Relaxed surfaces of VNb2S9 (P21/m)

Miller indices refer to the conventional cell with roughly a = 5.0 Å, b = 10.1 Å, c = 9.1 Å, beta = 97.3°. A slab's termination, or an adsorbate's site, needn't be the most stable one. Unless it was free, the lattice is the bulk crystal's, which may come from another functional.

A (001) slab (8 Nb, 36 S and 4 V atoms, net moment 4 μB), relaxed in r2SCAN+D4:
48
Lattice="4.9593 0 0 0 10.1314 0 0 0 29.9446" pbc="T T F"
S 0.339 7.599 7.397
S 3.286 7.599 7.408
S 0.34 0.838 7.599
S 3.297 0.835 7.593
S 0.34 4.227 7.599
S 3.297 4.23 7.593
V 4.297 2.533 9.05
Nb 4.297 6.07 9.12
Nb 4.297 9.127 9.12
S 1.816 2.533 9.87
S 1.818 5.978 10.058
S 1.818 9.219 10.058
S 4.297 0.911 10.849
S 4.297 4.154 10.849
S 4.3 7.599 11.036
Nb 1.818 1.005 11.785
Nb 1.818 4.061 11.785
V 1.82 7.599 11.859
S 0.827 5.903 13.323
S 2.829 5.897 13.296
S 0.827 9.294 13.323
S 2.829 9.301 13.296
S 0.834 2.533 13.521
S 2.845 2.533 13.477
S 4.125 7.599 16.423
S 2.115 7.599 16.467
S 2.13 0.831 16.649
S 4.132 0.837 16.621
S 2.13 4.235 16.649
S 4.132 4.229 16.621
V 3.139 2.533 18.086
Nb 3.141 6.071 18.16
Nb 3.141 9.126 18.16
S 0.659 2.533 18.909
S 0.662 5.977 19.096
S 0.662 9.22 19.096
S 3.141 0.913 19.887
S 3.141 4.153 19.887
S 3.144 7.599 20.074
Nb 0.662 1.005 20.825
Nb 0.662 4.061 20.825
V 0.662 7.599 20.895
S 4.619 5.904 22.346
S 4.619 9.293 22.346
S 1.662 5.901 22.351
S 1.662 9.296 22.351
S 1.673 2.533 22.536
S 4.62 2.533 22.548

A (10-2) slab (16 Nb, 72 S and 8 V atoms, net moment 8 μB), relaxed in r2SCAN+D4:
96
Lattice="10.1314 0 0 0 12.588 0 0 0 32.9136" pbc="T T F"
S 7.599 4.216 7.602
S 0.849 4.56 7.681
S 4.216 4.56 7.681
S 0.813 2.761 8.648
S 4.252 2.761 8.648
S 7.599 2.657 8.903
V 2.533 4.318 9.459
Nb 5.96 4.475 9.545
Nb 9.237 4.475 9.545
S 0.905 5.75 10.595
S 4.161 5.75 10.595
S 7.599 5.961 10.565
S 7.599 0.443 10.939
S 0.833 0.661 11.074
S 4.232 0.661 11.074
S 2.533 3.213 11.675
S 5.942 3.35 11.777
S 9.256 3.35 11.777
S 7.599 11.632 12.389
S 0.846 11.788 12.45
S 4.22 11.788 12.45
V 2.533 0.949 12.809
Nb 6.067 0.974 12.865
Nb 9.13 0.974 12.865
Nb 1.01 4.662 12.943
Nb 4.056 4.662 12.943
V 7.599 4.706 12.95
S 5.914 6.442 13.175
S 9.283 6.442 13.175
S 2.533 6.616 13.283
S 0.908 2.233 14.077
S 4.157 2.233 14.077
S 7.599 2.379 14.179
S 7.599 9.557 14.521
S 5.918 5.128 14.69
S 9.279 5.128 14.69
S 0.838 9.743 14.652
S 4.228 9.743 14.652
S 2.533 5.334 14.839
S 2.533 12.398 15.158
S 5.979 12.536 15.286
S 9.219 12.536 15.286
S 7.599 8.219 16.023
S 0.829 8.365 16.105
S 4.236 8.365 16.105
V 2.533 10.1 16.379
Nb 6.072 10.156 16.427
Nb 9.125 10.156 16.427
Nb 1.006 1.198 16.487
Nb 4.06 1.198 16.487
V 7.599 1.253 16.535
S 5.895 2.989 16.808
S 9.302 2.989 16.808
S 2.533 3.135 16.891
S 0.913 11.405 17.627
S 4.153 11.405 17.627
S 7.599 11.543 17.756
S 7.599 6.02 18.075
S 0.852 6.226 18.224
S 4.213 6.226 18.224
S 5.904 1.61 18.261
S 9.294 1.61 18.261
S 2.533 1.797 18.393
S 2.533 8.975 18.734
S 5.974 9.12 18.837
S 9.223 9.12 18.837
S 7.599 4.738 19.631
S 0.848 4.912 19.739
S 4.217 4.912 19.739
V 2.533 6.647 19.963
Nb 6.076 6.692 19.971
Nb 9.121 6.692 19.971
Nb 1.002 10.38 20.049
Nb 4.064 10.38 20.049
V 7.599 10.405 20.105
S 5.912 12.154 20.463
S 9.285 12.154 20.463
S 2.533 12.309 20.525
S 0.876 8.004 21.136
S 4.19 8.004 21.136
S 7.599 8.141 21.239
S 5.899 10.693 21.839
S 9.298 10.693 21.839
S 2.533 10.911 21.974
S 2.533 5.392 22.348
S 5.971 5.603 22.319
S 9.226 5.603 22.319
Nb 0.894 6.878 23.368
Nb 4.172 6.878 23.368
V 7.599 7.035 23.454
S 2.533 8.697 24.01
S 5.879 8.592 24.266
S 9.318 8.592 24.266
S 5.915 6.794 25.232
S 9.282 6.794 25.232
S 2.533 7.138 25.312

A (101) slab (12 Nb, 54 S and 6 V atoms, net moment 6 μB), relaxed in r2SCAN+D4:
72
Lattice="10.1314 0 0 0 10.9004 0 0 0 26.0303" pbc="T T F"
S 2.533 5.191 7.31
S 7.599 2.407 7.44
S 5.921 5.075 7.473
S 9.276 5.075 7.473
S 0.902 2.379 7.637
S 4.164 2.379 7.637
S 0.849 10.176 8.296
S 4.217 10.176 8.296
S 7.599 10.039 8.589
Nb 5.964 1.102 8.687
Nb 9.233 1.102 8.687
V 2.533 0.997 8.829
S 2.533 6.476 8.868
V 7.599 4.495 9.135
S 5.917 6.282 9.077
S 9.28 6.282 9.077
Nb 1.011 4.477 9.163
Nb 4.054 4.477 9.163
S 5.942 3.075 10.222
S 9.256 3.075 10.222
S 0.81 10.851 10.221
S 4.256 10.851 10.221
S 2.533 2.95 10.338
S 7.599 0.139 10.355
S 2.533 8.03 11.463
S 5.917 7.963 11.608
S 9.28 7.963 11.608
S 7.599 5.23 11.654
S 0.908 5.105 11.769
S 4.157 5.105 11.769
S 0.838 1.839 12.745
S 4.228 1.839 12.745
V 2.533 3.607 12.779
Nb 6.066 3.661 12.766
Nb 9.132 3.661 12.766
S 7.599 1.665 12.957
S 2.533 9.236 13.074
Nb 1 7.239 13.264
Nb 4.066 7.239 13.264
V 7.599 7.294 13.251
S 5.903 9.061 13.285
S 9.294 9.061 13.285
S 5.974 5.796 14.262
S 9.223 5.796 14.262
S 0.851 2.937 14.423
S 4.214 2.937 14.423
S 2.533 5.67 14.376
S 7.599 2.871 14.567
S 7.599 7.95 15.692
S 2.533 10.762 15.675
S 5.875 0.05 15.809
S 9.322 0.05 15.809
S 0.876 7.825 15.808
S 4.19 7.825 15.808
V 2.533 6.405 16.896
Nb 6.077 6.423 16.867
Nb 9.12 6.423 16.867
S 0.851 4.618 16.953
S 4.214 4.618 16.953
S 7.599 4.425 17.162
V 7.599 9.904 17.202
Nb 0.898 9.798 17.343
Nb 4.168 9.798 17.343
S 2.533 0.861 17.441
S 5.915 0.724 17.735
S 9.282 0.724 17.735
S 5.968 8.521 18.393
S 9.23 8.521 18.393
S 0.855 5.826 18.557
S 4.211 5.826 18.557
S 2.533 8.494 18.59
S 7.599 5.709 18.72

A (10-1) slab (12 Nb, 54 S and 6 V atoms, net moment 6 μB), relaxed in r2SCAN+D4:
72
Lattice="10.1314 0 0 0 9.8007 0 0 0 30.3971" pbc="T T F"
S 0.849 3.553 7.426
S 4.216 3.553 7.426
S 7.599 3.195 7.487
S 0.812 2.251 8.999
S 4.253 2.251 8.999
V 2.533 4.001 9.164
Nb 5.961 4.179 9.183
Nb 9.236 4.179 9.183
S 7.599 2.254 9.286
S 7.599 5.941 9.569
S 0.905 5.756 9.676
S 4.161 5.756 9.676
S 2.533 3.809 11.629
S 5.941 3.98 11.672
S 9.256 3.98 11.672
S 5.915 7.371 11.822
S 9.282 7.371 11.822
S 2.533 7.572 11.85
S 7.599 0.948 11.999
S 0.835 1.208 12.035
S 4.231 1.208 12.035
Nb 1.011 5.63 12.262
Nb 4.055 5.63 12.262
V 7.599 5.674 12.257
V 2.533 2.141 13.529
Nb 6.068 2.19 13.567
Nb 9.129 2.19 13.567
S 5.916 6.704 13.714
S 9.281 6.704 13.714
S 2.533 6.958 13.772
S 7.599 0.239 13.882
S 0.838 0.404 13.872
S 4.227 0.404 13.872
S 0.91 3.813 14.221
S 4.156 3.813 14.221
S 7.599 3.986 14.264
S 2.533 1.957 16.134
S 5.976 2.13 16.176
S 9.221 2.13 16.176
S 5.904 5.54 16.525
S 9.293 5.54 16.525
S 2.533 5.704 16.515
S 7.599 8.785 16.626
S 0.85 9.04 16.683
S 4.215 9.04 16.683
Nb 1.002 3.753 16.83
Nb 4.063 3.753 16.83
V 7.599 3.802 16.868
V 2.533 0.269 18.141
Nb 6.077 0.313 18.136
Nb 9.12 0.313 18.136
S 5.901 4.735 18.362
S 9.297 4.735 18.362
S 2.533 4.995 18.399
S 7.599 8.172 18.547
S 0.849 8.373 18.575
S 4.216 8.373 18.575
S 0.876 1.964 18.725
S 4.19 1.964 18.725
S 7.599 2.134 18.768
S 5.97 0.187 20.721
S 9.227 0.187 20.721
S 2.533 0.002 20.829
S 2.533 3.689 21.111
Nb 0.895 1.764 21.214
Nb 4.171 1.764 21.214
V 7.599 1.942 21.233
S 5.878 3.692 21.398
S 9.319 3.692 21.398
S 2.533 2.748 22.91
S 5.915 2.39 22.971
S 9.282 2.39 22.971
